Relaxed structures from a DFT study of CHCHCHCO adsorbed on Rh(111)

They can include metastable forms and reference structures, such as a clean host or a free molecule. Learned potentials proposed many of the starting structures, and made any amorphous part.

A slab (C4H3ORh64), relaxed in rev-vdW-DF2 with the first 32 atoms held:
72
Lattice="10.7803 0 0 -5.3901 9.336 0 0 0 22.5" pbc="T T F"
Rh 0 1.556 6
Rh 2.695 1.556 6
Rh 5.39 1.556 6
Rh 8.085 1.556 6
Rh -1.347 3.89 6
Rh 1.347 3.89 6
Rh 4.043 3.89 6
Rh 6.738 3.89 6
Rh -2.695 6.224 6
Rh 0 6.224 6
Rh 2.695 6.224 6
Rh 5.39 6.224 6
Rh -4.043 8.558 6
Rh -1.348 8.558 6
Rh 1.348 8.558 6
Rh 4.043 8.558 6
Rh 1.347 0.778 8.2
Rh 4.043 0.778 8.2
Rh 6.738 0.778 8.2
Rh 9.433 0.778 8.2
Rh 0 3.112 8.2
Rh 2.695 3.112 8.2
Rh 5.39 3.112 8.2
Rh 8.085 3.112 8.2
Rh -1.347 5.446 8.2
Rh 1.347 5.446 8.2
Rh 4.043 5.446 8.2
Rh 6.738 5.446 8.2
Rh -2.695 7.78 8.2
Rh 0 7.78 8.2
Rh 2.695 7.78 8.2
Rh 5.39 7.78 8.2
Rh 0.007 0.004 10.372
Rh 2.682 0.015 10.353
Rh 5.372 0.003 10.371
Rh 8.083 0.002 10.364
Rh -1.329 2.323 10.38
Rh 1.347 2.326 10.374
Rh 4.023 2.328 10.389
Rh 6.732 2.333 10.363
Rh -2.695 4.668 10.355
Rh 0.004 4.661 10.377
Rh 2.682 4.66 10.377
Rh 5.379 4.669 10.361
Rh -4.051 7.019 10.374
Rh -1.354 7.016 10.369
Rh 1.341 7.004 10.356
Rh 4.04 7.007 10.359
Rh 5.406 1.573 12.531
Rh 8.071 1.558 12.531
Rh -1.383 3.9 12.521
Rh 4.058 3.905 12.532
Rh 6.73 3.89 12.522
Rh -2.707 6.189 12.513
Rh -0.013 6.241 12.518
Rh 2.696 6.244 12.519
Rh 5.377 6.218 12.526
Rh 4.006 8.547 12.528
Rh 1.341 8.564 12.524
Rh -0.05 1.544 12.649
Rh 1.343 3.96 12.567
Rh -4.078 8.509 12.611
Rh -1.327 8.538 12.575
Rh 2.716 1.601 12.763
C -2.732 9.325 14.02
C 1.337 2.225 14.203
H -1.843 8.847 14.544
O 1.279 3.433 14.604
C 0.601 1.089 14.721
C -4.023 9.193 14.665
H -4.235 8.388 15.376
H -0.2 1.232 15.453

A slab (C4H3ORh64), relaxed in rev-vdW-DF2 with the first 32 atoms held:
72
Lattice="10.7803 0 0 -5.3901 9.336 0 0 0 22.5" pbc="T T F"
Rh 0 1.556 6
Rh 2.695 1.556 6
Rh 5.39 1.556 6
Rh 8.085 1.556 6
Rh -1.347 3.89 6
Rh 1.347 3.89 6
Rh 4.043 3.89 6
Rh 6.738 3.89 6
Rh -2.695 6.224 6
Rh 0 6.224 6
Rh 2.695 6.224 6
Rh 5.39 6.224 6
Rh -4.043 8.558 6
Rh -1.348 8.558 6
Rh 1.348 8.558 6
Rh 4.043 8.558 6
Rh 1.347 0.778 8.2
Rh 4.043 0.778 8.2
Rh 6.738 0.778 8.2
Rh 9.433 0.778 8.2
Rh 0 3.112 8.2
Rh 2.695 3.112 8.2
Rh 5.39 3.112 8.2
Rh 8.085 3.112 8.2
Rh -1.347 5.446 8.2
Rh 1.347 5.446 8.2
Rh 4.043 5.446 8.2
Rh 6.738 5.446 8.2
Rh -2.695 7.78 8.2
Rh 0 7.78 8.2
Rh 2.695 7.78 8.2
Rh 5.39 7.78 8.2
Rh -1.351 2.341 10.36
Rh 1.345 2.335 10.366
Rh 4.039 2.328 10.361
Rh 6.73 2.332 10.363
Rh -2.695 4.68 10.382
Rh -0.005 4.685 10.376
Rh 2.683 4.674 10.359
Rh 5.388 4.672 10.359
Rh -4.038 7 10.36
Rh -1.353 7.011 10.373
Rh 1.324 7.005 10.378
Rh 4.032 7 10.361
Rh -5.377 9.326 10.376
Rh -2.689 9.332 10.367
Rh -0.013 9.33 10.38
Rh 2.675 9.326 10.384
Rh -0.006 1.557 12.526
Rh 2.692 1.593 12.531
Rh 5.372 1.587 12.53
Rh 8.088 1.567 12.518
Rh -1.351 3.861 12.524
Rh 1.341 3.888 12.531
Rh 4.033 3.892 12.521
Rh 6.725 3.884 12.528
Rh 2.703 6.206 12.524
Rh 5.349 6.208 12.518
Rh 4.045 8.561 12.52
Rh -2.733 6.17 12.623
Rh -0.015 6.181 12.647
Rh -4.09 8.587 12.568
Rh 1.39 8.593 12.566
Rh -1.344 8.589 12.761
C -2.702 7.752 14.039
C -0.102 7.751 14.212
H -3.557 8.267 14.57
O 0.966 8.312 14.614
C -0.703 6.53 14.711
C -2.157 6.567 14.667
H -0.175 5.913 15.446
H -2.733 5.98 15.39

A slab (C4H3ORh64), relaxed in rev-vdW-DF2 with the first 32 atoms held:
72
Lattice="10.7803 0 0 -5.3901 9.336 0 0 0 22.5" pbc="T T F"
Rh 0 1.556 6
Rh 2.695 1.556 6
Rh 5.39 1.556 6
Rh 8.085 1.556 6
Rh -1.347 3.89 6
Rh 1.347 3.89 6
Rh 4.043 3.89 6
Rh 6.738 3.89 6
Rh -2.695 6.224 6
Rh 0 6.224 6
Rh 2.695 6.224 6
Rh 5.39 6.224 6
Rh -4.043 8.558 6
Rh -1.348 8.558 6
Rh 1.348 8.558 6
Rh 4.043 8.558 6
Rh 1.347 0.778 8.2
Rh 4.043 0.778 8.2
Rh 6.738 0.778 8.2
Rh 9.433 0.778 8.2
Rh 0 3.112 8.2
Rh 2.695 3.112 8.2
Rh 5.39 3.112 8.2
Rh 8.085 3.112 8.2
Rh -1.347 5.446 8.2
Rh 1.347 5.446 8.2
Rh 4.043 5.446 8.2
Rh 6.738 5.446 8.2
Rh -2.695 7.78 8.2
Rh 0 7.78 8.2
Rh 2.695 7.78 8.2
Rh 5.39 7.78 8.2
Rh 2.682 0.007 10.365
Rh 5.38 0.005 10.366
Rh 10.77 0.001 10.37
Rh -1.35 2.337 10.361
Rh 1.35 2.342 10.367
Rh 6.726 2.341 10.359
Rh 4.035 2.356 10.386
Rh 0.008 4.669 10.369
Rh 2.694 4.672 10.377
Rh 5.374 4.68 10.382
Rh 8.071 4.671 10.368
Rh -1.356 7.002 10.362
Rh 1.349 6.994 10.367
Rh 4.039 6.993 10.373
Rh 6.721 7.003 10.364
Rh 2.691 9.33 10.365
Rh 2.681 1.534 12.523
Rh 5.392 1.534 12.527
Rh -0.006 1.578 12.529
Rh 8.083 1.553 12.523
Rh -1.36 3.891 12.526
Rh 6.767 3.874 12.525
Rh -2.71 6.231 12.525
Rh -0.055 6.256 12.514
Rh -4.063 8.562 12.528
Rh -1.369 8.565 12.526
Rh 1.33 8.571 12.533
Rh 4.018 8.561 12.531
Rh 1.315 3.924 12.623
Rh 2.642 6.25 12.636
Rh 5.385 6.238 12.64
Rh 4.08 3.836 12.684
C 2.112 5.042 14.171
C 3.178 4.163 14.641
C 5.085 5.875 14.568
C 4.57 4.478 14.683
H 1.351 5.379 14.895
H 2.874 3.265 15.196
H 5.231 3.808 15.245
O 5.382 6.617 15.471

A slab (C4H3ORh64), relaxed in rev-vdW-DF2 with the first 32 atoms held:
72
Lattice="10.7803 0 0 -5.3901 9.336 0 0 0 22.5" pbc="T T F"
Rh 0 1.556 6
Rh 2.695 1.556 6
Rh 5.39 1.556 6
Rh 8.085 1.556 6
Rh -1.347 3.89 6
Rh 1.347 3.89 6
Rh 4.043 3.89 6
Rh 6.738 3.89 6
Rh -2.695 6.224 6
Rh 0 6.224 6
Rh 2.695 6.224 6
Rh 5.39 6.224 6
Rh -4.043 8.558 6
Rh -1.348 8.558 6
Rh 1.348 8.558 6
Rh 4.043 8.558 6
Rh 1.347 0.778 8.2
Rh 4.043 0.778 8.2
Rh 6.738 0.778 8.2
Rh 9.433 0.778 8.2
Rh 0 3.112 8.2
Rh 2.695 3.112 8.2
Rh 5.39 3.112 8.2
Rh 8.085 3.112 8.2
Rh -1.347 5.446 8.2
Rh 1.347 5.446 8.2
Rh 4.043 5.446 8.2
Rh 6.738 5.446 8.2
Rh -2.695 7.78 8.2
Rh 0 7.78 8.2
Rh 2.695 7.78 8.2
Rh 5.39 7.78 8.2
Rh 2.686 0.014 10.367
Rh 5.389 0.003 10.362
Rh 8.084 0.005 10.364
Rh 10.767 0.018 10.382
Rh 4.034 2.334 10.372
Rh 6.742 2.331 10.371
Rh 9.424 2.331 10.382
Rh 1.337 2.351 10.355
Rh -0.006 4.657 10.383
Rh 2.687 4.669 10.367
Rh 5.388 4.668 10.361
Rh 8.087 4.659 10.367
Rh -1.352 6.999 10.366
Rh 1.342 7.002 10.366
Rh 4.032 7.013 10.371
Rh 6.731 7.006 10.364
Rh 5.369 1.556 12.525
Rh 4.043 3.907 12.521
Rh 6.703 3.919 12.526
Rh -2.705 6.236 12.528
Rh -0.009 6.241 12.537
Rh 2.679 6.224 12.536
Rh 5.376 6.233 12.526
Rh -4.048 8.534 12.524
Rh -1.354 8.555 12.524
Rh 1.339 8.57 12.53
Rh 4.027 8.562 12.533
Rh 0.015 1.525 12.619
Rh 2.713 1.545 12.554
Rh -1.371 3.909 12.599
Rh 1.349 3.929 12.633
Rh 8.05 1.564 12.661
C 1.123 2.605 14.122
C 8.139 2.447 14.489
C -0.164 2.239 14.626
C -1.331 3.16 14.555
H 2.01 2.196 14.658
O 7.236 2.429 15.294
H -1.319 4.012 15.257
H -0.225 1.414 15.353

A slab (C4H3ORh64), relaxed in rev-vdW-DF2 with the first 32 atoms held:
72
Lattice="10.7803 0 0 -5.3901 9.336 0 0 0 22.5" pbc="T T F"
Rh 0 1.556 6
Rh 2.695 1.556 6
Rh 5.39 1.556 6
Rh 8.085 1.556 6
Rh -1.347 3.89 6
Rh 1.347 3.89 6
Rh 4.043 3.89 6
Rh 6.738 3.89 6
Rh -2.695 6.224 6
Rh 0 6.224 6
Rh 2.695 6.224 6
Rh 5.39 6.224 6
Rh -4.043 8.558 6
Rh -1.348 8.558 6
Rh 1.348 8.558 6
Rh 4.043 8.558 6
Rh 1.347 0.778 8.2
Rh 4.043 0.778 8.2
Rh 6.738 0.778 8.2
Rh 9.433 0.778 8.2
Rh 0 3.112 8.2
Rh 2.695 3.112 8.2
Rh 5.39 3.112 8.2
Rh 8.085 3.112 8.2
Rh -1.347 5.446 8.2
Rh 1.347 5.446 8.2
Rh 4.043 5.446 8.2
Rh 6.738 5.446 8.2
Rh -2.695 7.78 8.2
Rh 0 7.78 8.2
Rh 2.695 7.78 8.2
Rh 5.39 7.78 8.2
Rh 2.703 0.004 10.361
Rh 10.773 0.002 10.358
Rh 1.347 2.348 10.367
Rh 4.035 2.342 10.36
Rh 6.726 2.338 10.36
Rh 9.427 2.338 10.36
Rh 0.009 4.672 10.365
Rh 2.69 4.673 10.368
Rh 5.371 4.672 10.37
Rh 8.08 4.671 10.367
Rh -1.324 6.991 10.385
Rh 1.347 6.995 10.368
Rh 4.031 6.998 10.375
Rh 6.737 7.001 10.366
Rh 0.005 9.331 10.385
Rh 2.678 9.328 10.383
Rh 2.682 1.542 12.518
Rh -0.013 1.552 12.522
Rh 5.359 1.602 12.531
Rh 8.079 1.577 12.52
Rh -1.39 3.881 12.525
Rh 6.723 3.9 12.531
Rh -2.704 6.228 12.532
Rh 5.411 6.248 12.524
Rh -4.044 8.564 12.525
Rh -1.378 8.573 12.526
Rh 4.065 8.586 12.529
Rh 1.291 3.843 12.581
Rh 4.013 3.895 12.649
Rh 1.337 8.626 12.585
Rh -0.025 6.195 12.654
Rh 2.741 6.282 12.717
C 3.075 4.844 14.166
C 1.348 6.795 14.181
C 1.708 4.435 14.569
O 1.244 7.992 14.611
C 0.792 5.562 14.697
H 3.813 5.062 14.961
H 1.569 3.579 15.242
H -0.032 5.56 15.418
